Relaxed surfaces of Ba7In4Zn2Sn6Br2 (R-3m)

Miller indices refer to the conventional cell with roughly a = 4.9 Å, c = 104.0 Å. A slab's termination, or an adsorbate's site, needn't be the most stable one. Unless it was free, the lattice is the bulk crystal's, which may come from another functional.

A (0001) slab (7 Ba, 2 Br, 4 In, 6 Sn and 2 Zn atoms), relaxed in r2SCAN+rVV10:
21
Lattice="4.8429 0 0 -2.4214 4.1941 0 0 0 48.4716" pbc="T T F"
Br 0 0 7.8
Ba 0 2.796 9.364
Sn 2.421 1.398 11.799
Zn 0 0 11.855
Ba 0 2.796 14.174
Sn 0 0 16.432
In 2.421 1.398 17.246
Ba 0 2.796 19.212
In 2.421 1.398 21.178
Sn 0 0 21.99
Ba 0 2.796 24.236
Sn 2.421 1.398 26.482
In 0 0 27.294
Ba 0 2.796 29.26
In 0 0 31.226
Sn 2.421 1.398 32.04
Ba 0 2.796 34.297
Zn 2.421 1.398 36.616
Sn 0 0 36.673
Ba 0 2.796 39.107
Br 2.421 1.398 40.671

A (10-11) slab (21 Ba, 6 Br, 12 In, 18 Sn and 6 Zn atoms), relaxed in r2SCAN+rVV10:
63
Lattice="4.8429 0 0 -2.4214 35.0516 0 0 0 32.1632" pbc="T T F"
Ba 0 29.472 8.201
Zn 0 12.76 8.928
In 2.421 31.693 9.292
In 2.421 27.451 9.615
Sn 2.421 12.866 9.841
Br 0 18.955 10.629
Sn 0 32.236 10.816
Ba 0 15.469 11.028
Ba 0 10.258 11.241
Sn 0 27.178 11.204
Ba 2.421 34.7 11.923
Ba 2.421 29.802 12.335
Sn 2.421 8.034 12.514
Br 2.421 16.773 12.508
Ba 2.421 20.144 12.468
Zn 2.421 12.793 12.565
Ba 2.421 24.916 12.731
Sn 2.421 2.103 12.905
In 0 31.76 13.737
Sn 0 12.886 13.859
In 0 7.823 13.954
Sn 0 22.549 14.042
In 0 28.085 14.008
In 0 2.487 14.32
Sn 2.421 32.66 14.996
Ba 2.421 5.238 15.195
Ba 2.421 15.2 15.326
Br 2.421 18.806 15.326
Ba 2.421 10.489 15.38
Zn 2.421 22.539 15.448
Sn 2.421 27.378 15.385
Ba 2.421 0.167 16.082
Zn 0 12.847 16.715
Sn 0 8.008 16.778
Br 0 16.58 16.837
Ba 0 20.186 16.837
Ba 0 24.898 16.784
Ba 0 30.148 16.968
Sn 0 2.726 17.168
In 2.421 32.899 17.843
Sn 2.421 12.837 18.121
In 2.421 7.302 18.155
In 2.421 27.563 18.209
Sn 2.421 22.5 18.305
In 2.421 3.626 18.426
Sn 0 33.283 19.258
Ba 0 10.47 19.432
Zn 0 22.593 19.599
Sn 0 27.352 19.649
Ba 0 15.242 19.695
Br 0 18.614 19.655
Ba 0 5.584 19.828
Ba 0 0.686 20.24
Ba 2.421 25.128 20.922
Sn 2.421 8.208 20.96
Ba 2.421 19.918 21.135
Sn 2.421 3.15 21.348
Br 2.421 16.431 21.534
Sn 0 22.52 22.322
In 0 7.935 22.548
In 0 3.693 22.871
Zn 2.421 22.626 23.235
Ba 2.421 5.915 23.962

A (10-11) slab (35 Ba, 10 Br, 20 In, 30 Sn and 10 Zn atoms), relaxed in r2SCAN+rVV10:
105
Lattice="4.8429 0 0 -2.4214 35.0516 0 0 0 40.5447" pbc="T T F"
Ba 0 29.687 7.953
In 2.421 31.937 8.999
Zn 0 12.635 9.24
In 2.421 27.585 9.252
Sn 2.421 12.753 10.137
Sn 0 32.473 10.522
Br 0 18.812 10.781
Sn 0 27.241 10.824
Ba 0 15.377 11.303
Ba 0 10.08 11.504
Ba 2.421 34.908 11.784
Ba 2.421 29.937 12.041
Ba 2.421 24.963 12.412
Ba 2.421 20.146 12.534
Sn 2.421 7.883 12.763
Zn 2.421 12.613 12.843
Br 2.421 16.713 12.775
Sn 2.421 2.153 13.007
In 0 32.037 13.388
In 0 28.01 13.606
Sn 0 22.703 13.882
Sn 0 12.724 14.128
In 0 7.616 14.206
In 0 2.433 14.451
Sn 2.421 32.795 14.801
Sn 2.421 27.409 15.091
Zn 2.421 22.796 15.282
Ba 2.421 5.1 15.421
Ba 2.421 15.086 15.539
Br 2.421 18.969 15.45
Ba 2.421 10.266 15.611
Ba 2.421 0.052 16.128
Ba 0 30.163 16.286
Ba 0 25.175 16.588
Br 0 16.627 16.85
Ba 0 20.5 16.783
Zn 0 12.637 16.916
Sn 0 7.871 17.045
Sn 0 2.505 17.326
In 2.421 32.181 17.651
In 2.421 28.3 17.86
Sn 2.421 22.951 18.11
Sn 2.421 12.672 18.299
In 2.421 7.081 18.402
In 2.421 3.433 18.584
Sn 0 33.002 19.075
Sn 0 27.637 19.343
Zn 0 23.017 19.48
Ba 0 15.139 19.648
Br 0 19.038 19.6
Ba 0 10.313 19.738
Ba 0 5.334 20.001
Ba 0 0.335 20.272
Ba 2.421 30.387 20.544
Ba 2.421 25.407 20.807
Br 2.421 16.682 20.945
Ba 2.421 20.581 20.896
Zn 2.421 12.704 21.065
Sn 2.421 8.084 21.201
Sn 2.421 2.719 21.47
In 0 32.288 21.961
In 0 28.639 22.143
Sn 0 23.049 22.246
Sn 0 12.769 22.434
In 0 7.421 22.685
In 0 3.54 22.893
Sn 2.421 33.215 23.219
Sn 2.421 27.85 23.5
Zn 2.421 23.084 23.628
Br 2.421 19.094 23.695
Ba 2.421 15.221 23.762
Ba 2.421 10.546 23.957
Ba 2.421 5.558 24.258
Ba 2.421 0.617 24.417
Ba 0 25.455 24.934
Ba 0 20.634 25.006
Br 0 16.751 25.094
Ba 0 30.621 25.124
Zn 0 12.925 25.263
Sn 0 8.312 25.453
Sn 0 2.926 25.744
In 2.421 33.288 26.094
In 2.421 28.105 26.339
Sn 2.421 22.996 26.417
Sn 2.421 13.018 26.663
In 2.421 7.71 26.939
In 2.421 3.684 27.157
Sn 0 33.568 27.538
Zn 0 23.108 27.702
Br 0 19.008 27.77
Sn 0 27.838 27.782
Ba 0 15.574 28.01
Ba 0 10.757 28.133
Ba 0 5.784 28.504
Ba 0 0.812 28.761
Ba 2.421 25.64 29.041
Ba 2.421 20.343 29.241
Sn 2.421 8.48 29.721
Br 2.421 16.909 29.763
Sn 2.421 3.248 30.023
Sn 0 22.968 30.407
In 0 8.136 31.293
Zn 2.421 23.085 31.304
In 0 3.784 31.546
Ba 2.421 6.034 32.592

A (11-20) slab (35 Ba, 10 Br, 20 In, 30 Sn and 10 Zn atoms), relaxed in r2SCAN+rVV10 with the first 21 atoms held:
105
Lattice="8.3881 0 0 2.796 35.0237 0 0 0 25.4858" pbc="T T F"
Ba 0 0 12.743
Sn 2.796 2.241 12.743
In 5.592 3.069 12.743
Ba 8.388 5.011 12.743
In 5.592 6.957 12.743
Sn 2.796 7.785 12.743
Ba 8.388 10.035 12.743
Zn 2.796 12.362 12.743
Sn 5.592 12.412 12.743
Ba 8.388 14.843 12.743
Br 2.796 16.336 12.743
Br 8.388 18.688 12.743
Ba 2.796 20.181 12.743
Sn 5.592 22.612 12.743
Zn 8.388 22.662 12.743
Ba 2.796 24.989 12.743
Sn 8.388 27.239 12.743
In 5.592 28.066 12.743
Ba 2.796 30.013 12.743
In 5.592 31.955 12.743
Sn 8.388 32.783 12.743
Br 2.966 16.412 7.475
Br 8.218 18.612 7.475
Ba 8.576 5.01 7.638
Ba 2.608 30.013 7.638
In 5.527 2.98 7.659
In 5.507 6.963 7.665
In 5.677 28.061 7.665
In 5.657 32.044 7.659
Ba 0 0 7.832
Sn 2.707 2.372 7.8
Sn 2.709 7.708 7.818
Sn 8.476 27.315 7.818
Sn 8.477 32.652 7.8
Ba 8.428 15.124 7.866
Ba 2.757 19.9 7.866
Ba 8.359 10.023 7.965
Sn 5.832 12.52 7.959
Sn 5.352 22.504 7.959
Ba 2.825 25.001 7.965
Zn 3.279 12.429 8.438
Zn 7.905 22.595 8.438
Ba 4.194 0 10.21
Sn 6.928 2.389 10.239
Sn 6.949 7.576 10.237
Ba 4.218 15.094 10.205
Ba 6.966 19.929 10.205
Sn 4.235 27.448 10.237
Sn 4.257 32.635 10.239
In 1.382 2.689 10.272
Ba 4.108 4.994 10.272
In 1.402 7.292 10.275
Ba 4.284 9.943 10.32
Sn 1.356 12.539 10.311
Br 7.093 16.478 10.311
Br 4.091 18.546 10.311
Sn 9.828 22.484 10.311
Ba 6.9 25.081 10.32
In 9.782 27.732 10.275
Ba 7.076 30.03 10.272
In 9.802 32.335 10.272
Zn 6.911 12.42 10.371
Zn 4.273 22.604 10.371
Zn 6.911 12.42 15.115
Zn 4.273 22.604 15.115
Sn 6.928 2.389 15.246
In 1.382 2.689 15.214
Ba 4.108 4.994 15.214
In 1.402 7.292 15.211
Sn 6.949 7.576 15.249
Ba 4.284 9.943 15.166
Sn 1.356 12.539 15.174
Br 7.093 16.478 15.175
Br 4.091 18.546 15.175
Sn 9.828 22.484 15.174
Ba 6.9 25.081 15.166
Sn 4.235 27.448 15.249
In 9.782 27.732 15.211
Ba 7.076 30.03 15.214
In 9.802 32.335 15.214
Sn 4.257 32.635 15.246
Ba 4.194 0 15.276
Ba 4.218 15.094 15.28
Ba 6.966 19.929 15.28
Zn 3.279 12.429 17.048
Zn 7.905 22.595 17.048
Ba 8.359 10.023 17.521
Sn 5.832 12.52 17.527
Sn 5.352 22.504 17.527
Ba 2.825 25.001 17.521
Ba 8.428 15.124 17.619
Ba 2.757 19.9 17.619
Ba 0 0 17.654
Sn 2.707 2.372 17.686
Sn 2.709 7.708 17.668
Sn 8.476 27.315 17.668
Sn 8.477 32.652 17.686
In 5.527 2.98 17.827
Ba 8.576 5.01 17.848
In 5.507 6.963 17.821
In 5.677 28.061 17.821
Ba 2.608 30.013 17.848
In 5.657 32.044 17.827
Br 2.966 16.412 18.011
Br 8.218 18.612 18.011

A (10-17) slab (21 Ba, 6 Br, 12 In, 18 Sn and 6 Zn atoms), relaxed in r2SCAN+rVV10 with the first 25 atoms held:
63
Lattice="4.8429 0 0 -2.4214 36.3652 0 0 0 27.8393" pbc="T T F"
In 0 34.43 11.747
Zn 2.421 7.768 11.939
Zn 2.421 18.44 11.861
In 2.421 28.142 12.053
Ba 0 0.312 12.571
Ba 0 21.057 12.581
Br 2.421 14.613 12.93
In 2.421 24.397 13.099
Sn 2.421 3.359 13.171
Sn 0 29.316 13.176
Sn 0 8.192 13.272
Ba 0 16.426 13.875
Ba 2.421 31.851 13.92
Ba 2.421 10.909 13.965
Sn 2.421 19.144 14.567
In 0 2.939 14.74
Sn 0 23.977 14.668
Sn 0 34.385 14.663
Br 0 12.723 14.909
Ba 2.421 6.279 15.258
Ba 2.421 27.024 15.268
In 2.421 35.559 15.787
Zn 0 19.568 15.9
Zn 0 8.896 15.979
In 0 29.271 16.092
In 0 26.355 8.15
Zn 0 6.927 8.42
Br 0 13.483 8.476
Ba 0 35.62 8.531
Ba 2.421 20.128 8.759
In 0 23.072 8.783
Sn 0 1.83 9.087
Sn 2.421 27.929 9.094
Sn 2.421 7.346 9.27
Ba 0 10.079 9.838
Ba 2.421 15.166 9.811
Ba 0 30.575 9.872
Sn 2.421 33.408 10.414
Sn 0 18.033 10.497
Sn 2.421 23.089 10.546
In 2.421 2.055 10.597
Br 2.421 11.802 10.863
Ba 0 5.046 11.19
Ba 0 25.829 11.327
Ba 2.421 1.507 16.513
Ba 2.421 22.29 16.649
Br 0 15.534 16.976
In 0 25.281 17.242
Sn 0 4.247 17.293
Sn 2.421 9.303 17.342
Sn 2.421 30.293 17.426
Ba 0 12.17 18.028
Ba 2.421 17.256 18.001
Ba 0 33.127 17.968
Sn 0 19.99 18.57
Sn 2.421 35.772 18.745
Sn 2.421 25.506 18.752
In 2.421 4.264 19.056
Ba 0 7.208 19.081
Ba 0 28.082 19.308
Br 2.421 13.853 19.363
Zn 2.421 20.409 19.419
In 2.421 0.981 19.689

A (11-29) slab (35 Ba, 10 Br, 20 In, 30 Sn and 10 Zn atoms), relaxed in r2SCAN+rVV10 with the first 37 atoms held:
105
Lattice="8.3881 0 0 -1.398 35.7691 0 0 0 27.3193" pbc="T T F"
Ba 2.796 20.534 11.622
Sn 1.398 33.045 11.744
Ba 4.194 10.108 11.932
In 4.194 33.856 11.912
Sn 0 22.737 12.079
Br 6.99 11.569 12.235
In 5.592 23.547 12.247
Ba -1.398 35.758 12.306
Ba 2.796 25.453 12.642
In 5.592 1.895 12.702
Br 4.194 13.873 12.713
Sn 2.796 2.705 12.87
Ba 6.99 15.334 13.016
In 5.592 27.355 13.036
Sn 0 28.166 13.205
Ba 0 4.908 13.327
Sn 1.398 17.715 13.51
Zn 4.194 17.763 13.52
Ba 2.796 30.36 13.66
Zn 2.796 7.187 13.799
Sn 5.592 7.235 13.809
Ba 6.99 20.042 13.993
Sn 5.592 32.554 14.115
Ba 0 9.616 14.303
In 0 33.365 14.283
Sn 4.194 22.245 14.45
Br 2.796 11.078 14.606
In 1.398 23.055 14.618
Ba 2.796 35.266 14.677
Ba 6.99 24.961 15.013
In 1.398 1.403 15.073
Br 0 13.381 15.084
Sn 6.99 2.213 15.241
Ba 2.796 14.842 15.387
In 1.398 26.863 15.407
Sn 4.194 27.674 15.576
Ba 4.194 4.417 15.698
Br 4.011 15.85 7.6
Ba 2.894 26.588 7.96
Sn 2.81 4.356 8.132
In 5.665 29.16 8.152
Ba 6.937 16.587 8.332
Sn 0.121 28.889 8.271
In 5.509 4.746 8.361
Ba 0.119 6.039 8.662
Sn 1.174 18.719 8.904
Ba 2.799 31.423 8.863
Sn 5.667 7.831 9.028
Zn 3.138 7.141 9.314
Zn 3.708 18.347 9.316
Ba 6.972 21.15 9.352
Sn 5.55 33.725 9.354
In -0.011 34.397 9.385
Ba 4.491 0.674 9.533
Ba 0.017 10.544 9.639
Br 2.826 12.007 9.645
Sn 4.241 23.56 9.676
In 1.399 23.751 9.668
Br -0.405 14.077 9.878
Ba 6.969 25.969 10.086
In 1.503 2.643 10.161
Ba 2.586 15.384 10.426
Sn 7.089 3.259 10.471
In 1.382 28.232 10.721
Sn 4.258 28.53 10.751
Sn 5.614 18.147 11.195
Zn 0.067 18.186 11.217
Ba 6.997 30.93 11.25
Zn 6.968 7.521 11.437
Ba 4.272 5.255 11.464
Sn 1.39 7.813 11.483
Sn 5.6 17.137 15.836
Zn 0.022 17.429 15.882
Ba 2.718 19.695 15.855
Sn 1.376 6.804 16.124
Zn 6.923 6.764 16.103
Ba 6.983 29.79 16.07
Sn 1.334 32.189 16.569
In 4.21 32.487 16.598
Sn -0.099 21.691 16.848
Ba 4.405 9.566 16.893
In 5.487 22.307 17.159
Ba 7.011 34.75 17.234
Br 7.395 10.873 17.441
Sn 2.749 1.39 17.643
In 5.591 1.199 17.652
Br 4.164 12.943 17.674
Ba 6.973 14.406 17.68
Ba 2.499 24.276 17.787
In 5.603 26.322 17.935
Ba 0.018 3.8 17.968
Zn 3.283 6.603 18.003
Zn 3.852 17.809 18.005
Sn 0.042 26.995 17.965
Sn 1.324 17.119 18.291
Sn 5.816 6.231 18.415
Ba 2.793 29.297 18.456
Ba 6.871 18.911 18.657
Ba 0.054 8.363 18.988
In 1.481 20.204 18.958
Sn 5.471 31.83 19.049
Sn 4.18 20.595 19.187
In -0.073 31.559 19.168
Ba 2.698 34.131 19.359
Br 2.98 9.101 19.719

A (10-14) slab (21 Ba, 6 Br, 12 In, 18 Sn and 6 Zn atoms), relaxed in r2SCAN+rVV10 with the first 33 atoms held:
63
Lattice="4.8429 0 0 0 35.4673 0 0 0 30.7863" pbc="T T F"
Sn 0 0.449 12.279
Br 0 17.132 12.447
Ba 2.421 23.574 12.834
In 2.421 5.327 12.916
Ba 0 13.335 13.053
In 0 30.673 13.116
In 2.421 1.488 13.529
Ba 2.421 18.826 13.592
In 0 26.833 13.729
Ba 0 8.587 13.811
Br 2.421 15.029 14.198
Sn 2.421 31.712 14.366
Ba 0 3.626 14.603
Sn 0 21.447 14.589
Zn 2.421 11.105 14.825
Sn 2.421 26.237 15.24
Ba 0 34.145 15.393
Sn 2.421 6.585 15.546
Zn 2.421 21.717 15.962
Sn 0 11.375 16.197
Ba 0 29.196 16.183
Sn 2.421 1.11 16.42
Br 2.421 17.793 16.588
Ba 0 24.235 16.975
In 0 5.989 17.057
Ba 2.421 13.996 17.194
In 2.421 31.335 17.258
In 0 2.149 17.67
Ba 0 19.487 17.733
In 2.421 27.495 17.871
Ba 2.421 9.248 17.953
Br 0 15.691 18.34
Sn 0 32.373 18.507
Ba 0 27.793 7.945
Br 2.421 16.579 8.622
In 2.421 30.199 8.763
In 2.421 25.731 9.427
Ba 0 18.387 9.457
Ba 2.421 7.8 9.989
Sn 0 30.94 10.195
Sn 2.421 20.817 10.65
Sn 0 25.792 11.038
Zn 0 10.205 11.054
Ba 2.421 33.505 11.239
Sn 0 5.908 11.428
Zn 0 21.07 11.846
Ba 2.421 28.5 11.928
Sn 2.421 10.795 12.069
Sn 2.421 22.028 18.717
Ba 2.421 4.322 18.858
Zn 0 11.752 18.94
Sn 0 26.915 19.359
Ba 2.421 34.785 19.547
Sn 0 7.03 19.748
Zn 0 22.617 19.732
Sn 2.421 12.005 20.136
Sn 0 1.882 20.591
Ba 2.421 25.022 20.797
Ba 0 14.436 21.329
In 2.421 7.092 21.359
In 2.421 2.623 22.024
Br 2.421 16.243 22.164
Ba 0 5.029 22.842

A (11-23) slab (35 Ba, 10 Br, 20 In, 30 Sn and 10 Zn atoms), relaxed in r2SCAN+rVV10 with the first 37 atoms held:
105
Lattice="8.3881 0 0 -1.398 35.1073 0 0 0 27.7162" pbc="T T F"
Ba 0 4.665 11.788
In 5.592 6.607 11.922
Sn 2.796 7.432 11.979
Ba 0 9.677 12.135
Zn 2.796 11.999 12.295
Sn 5.592 12.048 12.298
Ba 0 14.474 12.466
Br 2.796 15.963 12.569
Br 0 18.309 12.731
Ba 2.796 19.799 12.834
Sn 5.592 22.224 13.002
Zn 0 22.274 13.005
Ba 2.796 24.595 13.166
Sn 0 26.84 13.321
In 5.592 27.665 13.378
Ba 2.796 29.607 13.512
In 5.592 31.545 13.646
Sn 0 32.371 13.704
Ba 2.796 34.606 13.858
Sn 6.99 1.734 14.013
In 1.398 2.561 14.07
Ba 4.194 4.498 14.204
In 1.398 6.44 14.338
Sn 6.99 7.265 14.395
Ba 4.194 9.51 14.55
Zn 6.99 11.832 14.711
Sn 1.398 11.881 14.714
Ba 4.194 14.307 14.882
Br 6.99 15.796 14.985
Br 4.194 18.142 15.147
Ba 6.99 19.632 15.25
Sn 1.398 22.057 15.418
Zn 4.194 22.107 15.421
Ba 6.99 24.428 15.582
Sn 4.194 26.673 15.737
In 1.398 27.498 15.794
Ba 6.99 29.44 15.928
Br -0.181 19.66 7.379
Ba 2.746 20.446 8.033
Sn 5.382 22.637 8.305
In 5.651 27.997 8.287
Ba 2.837 25.069 8.414
Sn 0.084 27.359 8.416
Ba 2.617 30 8.41
In 5.69 31.963 8.612
Zn -0.485 22.336 8.8
Sn 0.107 32.639 8.769
In 1.349 2.847 9.006
Ba 2.799 35.015 8.994
Sn 6.94 2.215 9.099
Ba 4.416 4.856 9.071
In 1.334 6.859 9.395
Sn 6.948 7.527 9.551
Ba 4.189 9.751 9.761
Sn 1.633 12.211 9.899
Br 7.024 16.1 9.95
Br 3.791 18.185 9.911
Ba 4.172 14.698 10.087
Zn 7.455 12.15 10.301
Ba 6.806 19.513 10.264
Sn 1.426 22.353 10.667
Zn 4.267 22.432 10.675
Ba 6.936 24.876 10.727
Sn 4.24 27.273 10.845
In 1.395 27.518 10.901
Ba 7.074 29.797 11.049
In 1.415 32.116 11.208
Sn 4.258 32.438 11.196
Ba 6.995 34.81 11.344
Sn 2.758 2.075 11.538
In 5.602 2.541 11.594
In 1.389 31.564 16.122
Sn 4.233 32.03 16.178
Ba 6.986 34.403 16.372
Sn 2.732 1.668 16.521
In 5.575 1.989 16.508
Ba -0.084 4.308 16.667
In 5.595 6.587 16.815
Sn 2.75 6.832 16.871
Ba 0.054 9.229 16.99
Zn 2.723 11.674 17.042
Sn 5.564 11.753 17.049
Zn -0.465 21.955 17.415
Ba 0.184 14.593 17.452
Ba 2.818 19.408 17.629
Br 3.199 15.921 17.805
Br -0.033 18.005 17.766
Sn 5.357 21.894 17.817
Ba 2.801 24.355 17.955
Sn 0.042 26.578 18.165
In 5.657 27.247 18.321
Ba 2.574 29.249 18.645
Sn 0.05 31.89 18.617
In 5.641 31.258 18.71
Ba 2.793 34.197 18.722
Sn 6.883 1.466 18.947
Zn 7.475 11.769 18.916
In 1.3 2.143 19.104
Ba 4.373 4.105 19.306
Sn 6.906 6.746 19.3
Ba 4.153 9.036 19.302
In 1.339 6.108 19.43
Sn 1.608 11.468 19.412
Ba 4.244 13.659 19.683
Br 7.171 14.445 20.337

A (11-26) slab (35 Ba, 10 Br, 20 In, 30 Sn and 10 Zn atoms), relaxed in r2SCAN+rVV10 with the first 47 atoms held:
105
Lattice="8.3881 0 0 2.796 35.357 0 0 0 29.8696" pbc="T T F"
Sn 4.194 32.143 12.229
Br 2.796 15.518 12.375
Ba 6.99 34.362 12.536
Br 8.388 17.848 12.697
Sn 6.99 1.224 12.843
Ba 2.796 19.327 12.902
In 1.398 2.045 12.957
Ba 4.194 3.969 13.223
Sn 5.592 21.736 13.235
Zn 8.388 21.785 13.242
In 1.398 5.897 13.489
Sn 6.99 6.716 13.602
Ba 2.796 24.09 13.56
Ba 4.194 8.946 13.911
Sn 8.388 26.319 13.868
In 5.592 27.138 13.982
Sn 1.398 11.3 14.236
Zn 6.99 11.251 14.229
Ba 2.796 29.066 14.248
In 5.592 30.99 14.514
Ba 4.194 13.708 14.569
Sn 8.388 31.811 14.628
Br 6.99 15.187 14.774
Ba 2.796 34.03 14.935
Br 4.194 17.517 15.096
Sn 2.796 0.893 15.242
Ba 6.99 18.995 15.3
In 5.592 1.713 15.355
Ba 8.388 3.637 15.621
Sn 9.786 21.404 15.633
Zn 4.194 21.453 15.64
In 5.592 5.565 15.888
Sn 2.796 6.385 16.001
Ba 6.99 23.758 15.959
Ba 8.388 8.614 16.309
Sn 4.194 25.987 16.267
In 9.786 26.807 16.38
Zn 2.796 10.919 16.628
Sn 5.592 10.968 16.635
Ba 6.99 28.735 16.647
In 9.786 30.659 16.913
Ba 8.388 13.376 16.968
Sn 4.194 31.479 17.027
Br 2.796 14.855 17.172
Ba 6.99 33.699 17.333
Br 8.388 17.185 17.495
Sn 6.99 0.561 17.64
Br 8.646 18.417 8.065
Ba 2.816 20.171 8.22
Sn 5.435 22.602 8.513
Ba 2.764 24.91 8.788
In 5.597 27.277 8.788
Zn 7.972 22.484 9.013
Sn 8.465 27.241 8.995
Ba 2.673 29.827 9.24
In 5.591 32.399 9.572
Sn 8.455 32.346 9.697
Br 4.18 18.152 10.138
Ba 11.133 34.758 10.074
Sn 2.74 1.614 10.421
In 5.528 2.288 10.427
Ba 6.963 19.641 10.437
Ba 8.607 4.332 10.52
Sn 9.854 22.102 10.882
Zn 4.304 22.175 10.902
In 5.531 6.307 10.974
Sn 2.749 6.953 11.172
Ba 6.905 24.596 11.268
Sn 4.189 26.955 11.443
In 9.735 27.192 11.501
Ba 8.393 9.176 11.551
Ba 6.934 29.485 11.631
Sn 5.849 11.618 11.852
In 9.76 31.715 12.123
Ba 8.38 14.182 12.208
Zn 3.279 11.548 12.253
Zn 7.905 21.156 17.616
In 1.424 0.988 17.746
Ba 2.804 18.522 17.661
Sn 5.336 21.086 18.018
Ba 4.25 3.218 18.239
Ba 2.791 23.528 18.318
In 1.449 5.512 18.369
Sn 6.995 5.749 18.426
Ba 4.279 8.108 18.602
Sn 8.435 25.751 18.698
In 5.653 26.397 18.895
Zn 6.88 10.529 18.968
Sn 1.33 10.601 18.987
Ba 2.577 28.371 19.35
Ba 4.221 13.063 19.432
In 5.656 30.416 19.443
Sn 8.444 31.09 19.449
Br 7.004 14.552 19.732
Ba 2.847 33.303 19.796
Sn 2.729 0.358 20.173
In 5.593 0.305 20.298
Ba 8.512 2.876 20.63
Sn 2.719 5.463 20.875
Zn 3.212 10.22 20.856
In 5.588 5.427 21.082
Ba 8.42 7.793 21.082
Sn 5.749 10.101 21.357
Ba 8.368 12.532 21.649
Br 2.538 14.286 21.804

A (11-26) slab (35 Ba, 10 Br, 20 In, 30 Sn and 10 Zn atoms), relaxed in r2SCAN+rVV10 with the first 39 atoms held:
105
Lattice="8.3881 0 0 2.796 35.357 0 0 0 27.5271" pbc="T T F"
Sn 2.796 1.556 11.672
Ba 6.99 19.659 11.73
In 5.592 2.377 11.785
Ba 8.388 4.3 12.051
Zn 4.194 22.116 12.07
Sn 9.786 22.067 12.063
In 5.592 6.229 12.318
Sn 2.796 7.048 12.431
Ba 6.99 24.421 12.389
Ba 8.388 9.277 12.739
Sn 4.194 26.65 12.697
In 9.786 27.47 12.811
Zn 2.796 11.582 13.058
Sn 5.592 11.631 13.065
Ba 6.99 29.398 13.077
In 9.786 31.322 13.343
Ba 8.388 14.04 13.398
Sn 4.194 32.143 13.457
Br 2.796 15.518 13.602
Ba 6.99 34.362 13.764
Br 8.388 17.848 13.925
Sn 6.99 1.224 14.07
Ba 2.796 19.327 14.129
In 1.398 2.045 14.184
Ba 4.194 3.969 14.45
Sn 5.592 21.736 14.462
Zn 8.388 21.785 14.469
In 1.398 5.897 14.717
Sn 6.99 6.716 14.83
Ba 2.796 24.09 14.788
Ba 4.194 8.946 15.138
Sn 8.388 26.319 15.096
In 5.592 27.138 15.209
Sn 1.398 11.3 15.464
Zn 6.99 11.251 15.457
Ba 2.796 29.066 15.476
In 5.592 30.99 15.742
Ba 4.194 13.708 15.797
Sn 8.388 31.811 15.855
Sn 4.305 27.553 7.764
Ba 6.787 30.117 8.007
Ba 8.254 9.803 8.187
In 10.03 28.47 8.167
Sn 5.744 12.295 8.318
In 9.938 31.814 8.373
Ba 8.496 14.486 8.549
Sn 4.322 32.695 8.544
Br 2.606 16.497 8.605
Br 8.222 19.754 8.684
Zn 3.25 12.2 8.881
Ba 7.027 35.092 8.939
In 1.368 2.486 9.186
Sn 6.944 2.057 9.257
Ba 4.399 4.651 9.373
Ba 2.867 19.847 9.373
Sn 5.31 22.43 9.728
In 1.485 6.985 9.797
Ba 2.798 24.843 9.887
Sn 7.024 7.191 10.001
Zn 7.903 22.238 10.052
Sn 8.426 27.144 10.21
In 5.586 27.396 10.261
Ba 4.31 9.416 10.382
Sn 1.367 12.004 10.706
Zn 6.848 11.959 10.732
Ba 4.29 14.731 10.894
Br 7.289 16.057 10.939
Ba 3.043 29.79 10.86
Sn 8.481 32.358 10.918
In 5.647 32.097 10.953
Ba 2.78 34.712 11.27
Br 4.241 18.058 11.566
Br 6.943 15.309 15.961
Ba 2.812 34.012 16.257
Sn 2.703 1.009 16.609
In 5.537 1.27 16.574
Br 3.895 17.31 16.588
Ba 6.894 18.636 16.633
Ba 8.141 3.577 16.667
Zn 4.336 21.408 16.795
Sn 9.817 21.363 16.821
Ba 6.874 23.95 17.145
In 5.598 5.971 17.266
Sn 2.758 6.223 17.317
Zn 3.281 11.129 17.475
Sn 4.16 26.175 17.526
Ba 8.386 8.524 17.64
In 9.699 26.382 17.73
Sn 5.875 10.937 17.799
Ba 8.317 13.52 18.154
Ba 6.785 28.716 18.154
In 9.816 30.881 18.341
Sn 4.241 31.31 18.27
Zn 7.935 21.167 18.646
Ba 6.953 33.632 18.588
Br 2.962 13.613 18.843
Br 8.578 16.87 18.922
Sn 6.862 0.672 18.983
Ba 2.688 18.881 18.978
In 1.246 1.553 19.154
Sn 5.44 21.072 19.209
Ba 2.93 23.564 19.34
In 1.154 4.897 19.36
Ba 4.397 3.25 19.52
Sn 6.879 5.814 19.763
